Relaxed crystal structures

YCu4Rh3(SO4)8 (C2/m), relaxed in HSE06:
{"group": "C2/m", "cell": {"a": 15.68, "b": 10.529, "c": 10.295, "beta": 127.95}, "sites": [["Y", "2a", 0, 0, 0], ["Cu", "4h", 0, 0.2635, 0.5], ["Cu", "4i", 0.2717, 0, 0.0218], ["Rh", "2b", 0, 0.5, 0], ["Rh", "4f", 0.25, 0.25, 0.5], ["S", "4i", 0.245, 0, 0.6837], ["S", "4i", 0.2738, 0, 0.3398], ["S", "8j", 0.0122, 0.259, 0.8169], ["O", "4i", 0.1567, 0, 0.2445], ["O", "4i", 0.217, 0, 0.7944], ["O", "4i", 0.3095, 0, 0.2389], ["O", "4i", 0.362, 0, 0.7679], ["O", "8j", 0.0445, 0.2648, 0.7126], ["O", "8j", 0.0568, 0.3741, 0.9233], ["O", "8j", 0.0635, 0.148, 0.9258], ["O", "8j", 0.1055, 0.2491, 0.2702], ["O", "8j", 0.1818, 0.3842, 0.5547], ["O", "8j", 0.1958, 0.1147, 0.5763]]}

BiCu4Rh3(SO4)8 (C2/m), relaxed in HSE06:
{"group": "C2/m", "cell": {"a": 15.563, "b": 10.548, "c": 10.336, "beta": 128.03}, "sites": [["Bi", "2a", 0, 0, 0], ["Cu", "4h", 0, 0.2683, 0.5], ["Cu", "4i", 0.2642, 0, 0.0157], ["Rh", "2b", 0, 0.5, 0], ["Rh", "4f", 0.25, 0.25, 0.5], ["S", "4i", 0.244, 0, 0.6823], ["S", "4i", 0.2718, 0, 0.3432], ["S", "8j", 0.0151, 0.2616, 0.8174], ["O", "4i", 0.1552, 0, 0.2635], ["O", "4i", 0.2152, 0, 0.7916], ["O", "4i", 0.2973, 0, 0.23], ["O", "4i", 0.3623, 0, 0.7672], ["O", "8j", 0.0462, 0.2768, 0.7124], ["O", "8j", 0.0598, 0.3723, 0.9305], ["O", "8j", 0.0699, 0.148, 0.9204], ["O", "8j", 0.1034, 0.2489, 0.2689], ["O", "8j", 0.1796, 0.3841, 0.5521], ["O", "8j", 0.195, 0.1147, 0.5755]]}

LuCu4Rh3(SO4)8 (C2/m), relaxed in HSE06:
{"group": "C2/m", "cell": {"a": 15.658, "b": 10.503, "c": 10.282, "beta": 127.98}, "sites": [["Lu", "2a", 0, 0, 0], ["Cu", "4h", 0, 0.2617, 0.5], ["Cu", "4i", 0.2697, 0, 0.0196], ["Rh", "2b", 0, 0.5, 0], ["Rh", "4f", 0.25, 0.25, 0.5], ["S", "4i", 0.2442, 0, 0.6829], ["S", "4i", 0.2725, 0, 0.3374], ["S", "8j", 0.0119, 0.2578, 0.8175], ["O", "4i", 0.155, 0, 0.2412], ["O", "4i", 0.2158, 0, 0.7932], ["O", "4i", 0.3087, 0, 0.237], ["O", "4i", 0.3615, 0, 0.7676], ["O", "8j", 0.0445, 0.2625, 0.7132], ["O", "8j", 0.0573, 0.3731, 0.9243], ["O", "8j", 0.0622, 0.1461, 0.9262], ["O", "8j", 0.106, 0.2498, 0.27], ["O", "8j", 0.1829, 0.3841, 0.5567], ["O", "8j", 0.195, 0.1148, 0.5752]]}

Cu4Rh3Sb(SO4)8 (C2/m), relaxed in HSE06:
{"group": "C2/m", "cell": {"a": 15.533, "b": 10.522, "c": 10.312, "beta": 128.13}, "sites": [["Cu", "4g", 0, 0.2352, 0], ["Cu", "4i", 0.2373, 0, 0.486], ["Rh", "2c", 0, 0, 0.5], ["Rh", "4e", 0.25, 0.25, 0], ["Sb", "2d", 0, 0.5, 0.5], ["S", "4i", 0.2288, 0, 0.1594], ["S", "4i", 0.2572, 0, 0.8189], ["S", "8j", 0.0148, 0.2402, 0.3187], ["O", "4i", 0.1386, 0, 0.7334], ["O", "4i", 0.2006, 0, 0.2697], ["O", "4i", 0.2866, 0, 0.7101], ["O", "4i", 0.3466, 0, 0.2433], ["O", "8j", 0.0465, 0.2296, 0.2137], ["O", "8j", 0.06, 0.1275, 0.4293], ["O", "8j", 0.0688, 0.3534, 0.4249], ["O", "8j", 0.1041, 0.251, 0.7682], ["O", "8j", 0.1807, 0.116, 0.054], ["O", "8j", 0.1936, 0.3851, 0.0738]]}

Cu4ScRh3(SO4)8 (C2/m), relaxed in HSE06:
{"group": "C2/m", "cell": {"a": 15.606, "b": 10.426, "c": 10.245, "beta": 128.03}, "sites": [["Cu", "4g", 0, 0.2559, 0], ["Cu", "4i", 0.2648, 0, 0.514], ["Sc", "2c", 0, 0, 0.5], ["Rh", "2d", 0, 0.5, 0.5], ["Rh", "4e", 0.25, 0.25, 0], ["S", "4i", 0.2422, 0, 0.181], ["S", "4i", 0.2684, 0, 0.8298], ["S", "8j", 0.0107, 0.2542, 0.3191], ["O", "4i", 0.15, 0, 0.7301], ["O", "4i", 0.2121, 0, 0.2896], ["O", "4i", 0.3068, 0, 0.7319], ["O", "4i", 0.3599, 0, 0.2671], ["O", "8j", 0.0439, 0.2548, 0.215], ["O", "8j", 0.0578, 0.1406, 0.4277], ["O", "8j", 0.0584, 0.3702, 0.4266], ["O", "8j", 0.1075, 0.2515, 0.7694], ["O", "8j", 0.1866, 0.3838, 0.0632], ["O", "8j", 0.1927, 0.1154, 0.0726]]}

AgCu3Rh4(SO4)8 (C2/m), relaxed in HSE06:
{"group": "C2/m", "cell": {"a": 15.33, "b": 10.339, "c": 10.334, "beta": 129.25}, "sites": [["Ag", "2a", 0, 0, 0], ["Cu", "2b", 0, 0.5, 0], ["Cu", "4f", 0.25, 0.25, 0.5], ["Rh", "4h", 0, 0.2519, 0.5], ["Rh", "4i", 0.2484, 0, 0.9982], ["S", "4i", 0.0217, 0, 0.3409], ["S", "4i", 0.4851, 0, 0.674], ["S", "8j", 0.2367, 0.25, 0.1735], ["O", "4i", 0.0662, 0, 0.253], ["O", "4i", 0.1012, 0, 0.7612], ["O", "4i", 0.3927, 0, 0.2347], ["O", "4i", 0.4528, 0, 0.7787], ["O", "8j", 0.0653, 0.3839, 0.4359], ["O", "8j", 0.0686, 0.1169, 0.4501], ["O", "8j", 0.1417, 0.2511, 0.7385], ["O", "8j", 0.1848, 0.1342, 0.0623], ["O", "8j", 0.1868, 0.3672, 0.0652], ["O", "8j", 0.2053, 0.2494, 0.2792]]}

Cu4Rh4(TeO4)(SO4)7 (Cm), relaxed in HSE06:
{"group": "Cm", "cell": {"a": 15.479, "b": 10.49, "c": 10.248, "beta": 128.38}, "sites": [["Cu", "2a", 0, 0, 0], ["Cu", "2a", 0.4866, 0, 0.011], ["Cu", "4b", 0.2392, 0.2487, 0.5184], ["Rh", "2a", 0.2415, 0, 0.0118], ["Rh", "2a", 0.7329, 0, 0.0156], ["Rh", "4b", 0.4926, 0.2433, 0.5168], ["Te", "2a", 0.0105, 0, 0.3332], ["S", "2a", 0.471, 0, 0.686], ["S", "2a", 0.5026, 0, 0.3373], ["S", "2a", 0.9789, 0, 0.6807], ["S", "4b", 0.2317, 0.2472, 0.1938], ["S", "4b", 0.2509, 0.255, 0.8422], ["O", "2a", 0.0651, 0, 0.2217], ["O", "2a", 0.0991, 0, 0.7763], ["O", "2a", 0.3829, 0, 0.2468], ["O", "2a", 0.4365, 0, 0.7893], ["O", "2a", 0.5356, 0, 0.2326], ["O", "2a", 0.5904, 0, 0.7777], ["O", "2a", 0.8665, 0, 0.2448], ["O", "2a", 0.9402, 0, 0.7782], ["O", "4b", 0.0523, 0.3867, 0.4477], ["O", "4b", 0.0711, 0.1398, 0.4683], ["O", "4b", 0.1313, 0.2558, 0.7536], ["O", "4b", 0.178, 0.3637, 0.0892], ["O", "4b", 0.182, 0.1352, 0.0793], ["O", "4b", 0.2033, 0.2401, 0.3039], ["O", "4b", 0.2838, 0.2674, 0.738], ["O", "4b", 0.2991, 0.1342, 0.939], ["O", "4b", 0.3001, 0.3635, 0.9623], ["O", "4b", 0.351, 0.2488, 0.2787], ["O", "4b", 0.4228, 0.1152, 0.5778], ["O", "4b", 0.4314, 0.3855, 0.5721]]}
